Relaxed surfaces of WS2 (P-62c)

Miller indices refer to the conventional cell with roughly a = 11.4 Å, c = 13.1 Å. A slab's termination, or an adsorbate's site, needn't be the most stable one. Unless it was free, the lattice is the bulk crystal's, which may come from another functional.

A (0001) slab (52 S and 26 W atoms), relaxed in r2SCAN+D4:
78
Lattice="11.4354 0 0 -5.7177 9.9033 0 0 0 24.4088" pbc="T T F"
S 9.676 0.509 7.359
S 1.321 1.269 7.359
S 4.398 2.031 7.36
S 7.477 2.793 7.36
S -0.881 3.554 7.359
S 2.199 4.317 7.359
S 5.278 5.079 7.36
S -3.078 5.84 7.359
S 0 6.602 7.358
S 3.08 7.364 7.359
S 6.156 8.125 7.359
S -2.199 8.889 7.359
S 0.879 9.649 7.359
W 4.837 0.254 8.921
W 7.916 1.016 8.92
W -0.438 1.778 8.92
W 2.64 2.539 8.92
W 5.718 3.301 8.92
W 8.796 4.062 8.921
W 0.437 4.825 8.919
W 3.519 5.587 8.921
W 6.597 6.348 8.92
W -1.758 7.112 8.919
W 1.32 7.869 8.919
W 4.397 8.635 8.92
W -3.959 9.394 8.92
S 9.677 0.512 10.481
S 1.323 1.267 10.481
S 4.4 2.034 10.483
S 7.474 2.793 10.483
S -0.88 3.553 10.483
S 2.195 4.319 10.476
S 5.28 5.076 10.483
S -3.075 5.843 10.476
S 0 6.602 10.484
S 3.081 7.365 10.483
S 6.153 8.124 10.481
S -2.201 8.889 10.483
S 0.88 9.645 10.476
S 6.598 0.259 13.933
S 3.516 1.015 13.926
S 0.436 1.779 13.928
S 8.799 2.538 13.926
S 5.718 3.301 13.925
S 2.643 4.06 13.933
S -0.438 4.828 13.926
S 7.912 5.585 13.933
S 4.838 6.351 13.926
S 1.756 7.11 13.926
S -1.318 7.869 13.926
S -4.395 8.636 13.928
S 3.959 9.391 13.928
W 1.759 0.509 15.488
W 10.115 1.268 15.488
W 7.038 2.034 15.489
W 3.96 2.791 15.489
W 0.879 3.556 15.488
W -2.198 4.316 15.488
W 6.155 5.078 15.489
W 3.079 5.841 15.488
W 0 6.602 15.489
W -3.078 7.364 15.488
W 5.28 8.126 15.488
W 2.199 8.887 15.488
W -0.881 9.649 15.488
S 6.597 0.255 17.049
S 3.518 1.014 17.049
S 0.439 1.778 17.049
S 8.798 2.54 17.049
S 2.64 4.063 17.049
S -0.44 4.825 17.049
S 7.916 5.586 17.049
S 4.837 6.349 17.049
S 1.759 7.11 17.049
S -1.32 7.872 17.049
S -4.397 8.634 17.049
S 3.958 9.394 17.049
S 5.718 3.301 17.05
